Relaxed point defects in CdO (Fm-3m)

Each is one defect in a periodic cell, named by the atoms that it adds and removes. Nearby atoms may have rearranged, and its site needn't be the most stable one. Unless it was free, the lattice is the bulk crystal's, which may come from another functional.

One interstitial Cl atom (Cd27ClO27, charge -1), loosely relaxed in r2SCAN:
55
Lattice="-7.0588 0 7.0588 0 7.0588 7.0588 -7.0588 7.0588 0" pbc="T T T"
Cd -2.332 2.334 0.022
Cd -4.718 4.718 0.031
Cd -2.33 0.034 2.33
Cd -0.017 2.333 2.33
Cd -4.7 2.357 2.348
Cd -7.022 4.714 2.329
Cd -2.35 4.697 2.347
Cd -4.716 6.998 2.325
O -2.357 2.366 2.354
O -4.684 4.678 2.353
O -7.06 7.051 2.372
Cd -4.721 0.068 4.72
Cd -7.018 2.333 4.714
O -4.681 2.37 4.68
Cd -2.352 2.358 4.699
O -6.992 4.709 4.714
Cd -4.688 4.681 4.693
O -2.363 4.677 4.682
Cd -0.049 4.719 4.717
Cd -7.059 7.049 4.677
O -4.711 6.967 4.714
Cd -2.329 7.002 4.715
O -9.39 7.12 4.718
O -7.111 9.392 4.719
Cd -9.208 4.895 4.859
Cd -4.895 9.168 4.883
Cd -4.715 2.332 7.027
O -4.709 4.705 7.011
Cd -2.332 4.714 7.031
O -7.046 7.052 7.042
O -9.397 9.399 7.031
O -7.049 2.37 7.056
O -9.386 4.724 7.097
Cd -7.052 4.678 7.058
Cd -4.678 7.047 7.062
O -2.374 7.045 7.06
O -11.734 7.071 7.065
Cd -9.432 7.068 7.068
Cd -7.071 9.434 7.072
O -4.724 9.391 7.106
O -7.074 11.738 7.069
Cd -4.858 4.882 9.236
O -11.984 9.139 9.172
O -9.179 11.99 9.194
Cd -9.306 9.29 9.302
O -7.099 4.719 9.386
O -9.39 7.017 9.391
Cd -7.067 7.067 9.433
O -4.719 7.116 9.39
O -7.03 9.396 9.394
Cl -10.668 10.626 10.692
O -7.071 7.07 11.731
O -9.149 9.135 12.004
O -12.082 12.108 12.066
Cd -7.045 7.049 14.094

One interstitial Cl atom (Cd27ClO27, atomic moments summing to 0.9 μB), loosely relaxed in r2SCAN:
55
Lattice="-7.0588 0 7.0588 0 7.0588 7.0588 -7.0588 7.0588 0" pbc="T T T"
Cd -4.563 4.643 0.149
O -2.3 2.329 2.302
O -7.002 7.042 2.329
Cd -6.995 4.683 2.386
O -4.632 4.668 2.352
O -4.64 2.35 4.642
Cd -0.15 4.639 4.553
Cd -4.626 4.659 4.63
O -2.347 4.668 4.634
Cd -7.003 7.038 4.64
O -4.644 6.954 4.648
Cd -4.644 9.156 4.644
O -6.993 9.371 4.64
Cd -9.114 4.682 4.652
O -6.914 4.682 4.681
O -9.351 7.021 4.653
Cd -9.369 9.349 4.667
Cd -4.76 0.099 4.757
O -4.673 4.681 6.916
O -7.013 2.371 7.014
O -9.338 4.668 6.997
Cd -7.011 4.672 7.012
Cd -2.377 4.682 6.992
Cd -9.339 7.036 7.007
O -6.98 6.982 6.979
Cd -4.637 7.036 7.004
O -2.325 7.043 7.007
O -9.396 9.35 6.993
Cd -7.007 9.26 7.003
Cd -11.699 9.398 7.015
O -4.641 9.37 6.994
Cd -7.072 0.121 7.082
O -11.566 7.17 7.058
O -7.381 11.32 7.388
Cd -4.645 4.678 9.11
O -6.993 4.664 9.333
Cd -11.696 7.042 9.333
Cd -7.008 7.037 9.329
Cd -9.339 9.395 9.343
Cd -9.35 4.675 9.351
O -9.366 7.005 9.366
O -4.649 7.018 9.354
Cd -4.667 9.348 9.369
Cd -14.062 9.384 9.371
O -11.721 9.387 9.375
O -6.99 9.352 9.398
O -9.399 11.746 9.402
Cd -9.384 14.074 9.387
O -7.059 7.173 11.556
Cl -11.576 11.668 11.577
Cd -9.329 7.038 11.7
O -9.377 9.388 11.72
Cd -7.015 9.401 11.703
O -13.304 12.518 13.297
Cd -9.37 9.386 14.063

One interstitial Cl atom (Cd64ClO64, charge +1), loosely relaxed in r2SCAN:
129
Lattice="-9.4117 0 9.4117 0 9.4117 9.4117 -9.4117 9.4117 0" pbc="T T T"
O -2.551 2.322 2.351
Cd -0.492 2.834 2.355
O -4.737 4.674 2.353
Cd -2.457 4.81 2.352
O -7.09 6.86 2.353
Cd -4.601 6.954 2.353
Cd -6.577 8.918 2.352
O -9.579 9.244 2.356
O -4.735 2.343 4.726
Cd -2.407 2.348 4.75
O -7.068 4.676 4.726
Cd -4.724 4.688 4.72
O -2.358 4.71 4.659
Cd -11.762 7.061 4.71
O -9.407 7.063 4.71
O -4.701 7.054 4.659
O -11.761 9.417 4.708
Cd -9.405 9.418 4.731
O -7.005 9.36 4.71
O -9.463 11.817 4.709
Cd -7.06 11.763 4.745
Cd -7.064 7.005 4.75
O -9.424 4.722 7.049
Cd -9.407 7.07 7.049
O -14.101 9.399 7.048
Cd -11.753 9.416 7.049
O -9.4 9.423 7.042
O -7.068 11.755 7.047
O -7.068 2.343 7.07
Cd -9.425 2.368 7.069
Cd -11.77 4.713 7.063
Cd -7.063 4.697 7.067
O -4.703 4.708 7.053
Cd -2.359 4.713 7.055
O -7.045 7.044 7.07
Cd -14.11 7.053 7.063
O -11.766 7.058 7.066
Cd -4.699 7.053 7.055
O -2.354 7.057 7.053
Cd -16.455 9.398 7.069
Cd -7.044 9.398 7.05
O -4.689 9.399 7.07
Cd -14.125 11.76 7.067
O -11.779 11.778 7.07
Cd -9.426 11.779 7.05
Cd -4.714 11.76 7.051
O -9.423 14.134 7.07
Cd -7.063 14.109 7.051
O -9.462 2.407 9.409
Cd -7.06 2.352 9.372
O -7.062 4.703 9.408
Cd -4.707 4.705 9.409
Cd -9.406 4.759 9.37
Cd -11.746 7.076 9.398
O -9.401 7.088 9.392
Cd -7.048 7.067 9.405
O -4.701 7.054 9.41
Cd -2.35 7.061 9.409
O -16.417 9.362 9.409
Cd -14.064 9.417 9.37
O -11.735 9.422 9.392
Cd -9.394 9.429 9.391
O -7.055 9.41 9.398
Cd -4.711 9.402 9.406
O -2.348 9.416 9.41
Cd -7.076 11.747 9.392
O -14.119 11.761 9.409
Cd -11.756 11.775 9.405
O -9.413 11.768 9.398
O -4.735 11.755 9.393
Cd -2.407 11.758 9.368
O -11.768 14.123 9.41
Cd -9.421 14.112 9.407
O -7.068 14.088 9.392
Cd -4.724 14.099 9.398
Cd -7.064 16.416 9.368
O -9.406 16.474 9.41
O -11.769 4.71 9.458
O -14.113 7.054 9.459
Cd -7.045 4.801 11.764
O -9.381 4.896 11.765
O -11.733 7.089 11.766
Cd -9.399 7.147 11.765
O -7.048 7.092 11.765
O -13.927 9.442 11.767
Cd -11.676 9.424 11.765
O -9.383 9.44 11.765
Cd -7.057 9.411 11.765
O -4.733 9.401 11.765
Cd -2.433 9.398 11.765
Cl -17.619 10.619 11.765
O -7.088 11.734 11.765
Cd -4.796 11.75 11.765
Cd -14.021 11.778 11.764
O -11.731 11.775 11.765
Cd -9.413 11.766 11.765
O -16.278 11.956 11.763
Cd -7.074 14.026 11.765
O -14.109 14.126 11.765
Cd -11.764 14.121 11.765
O -9.422 14.089 11.765
Cd -9.425 16.39 11.765
Cd -14.114 16.47 11.765
O -11.771 16.464 11.765
Cd -11.746 7.077 14.132
O -9.401 7.088 14.138
O -11.735 9.422 14.138
Cd -9.394 9.429 14.139
O -7.056 9.409 14.132
Cd -7.076 11.746 14.138
O -14.12 11.761 14.122
Cd -11.757 11.775 14.125
O -9.414 11.767 14.132
O -16.474 14.115 14.121
Cd -14.118 14.116 14.121
O -11.769 14.123 14.121
Cd -9.421 14.112 14.124
Cd -16.46 16.478 14.125
O -14.112 16.466 14.12
Cd -14.123 18.814 14.124
Cd -9.406 4.759 14.161
Cd -14.064 9.417 14.161
Cd -11.753 9.416 16.481
O -9.4 9.423 16.489
O -11.779 11.778 16.461
O -14.115 14.12 16.477
Cd -18.818 16.481 16.481
O -16.457 16.456 16.461
Cd -9.405 9.419 18.8
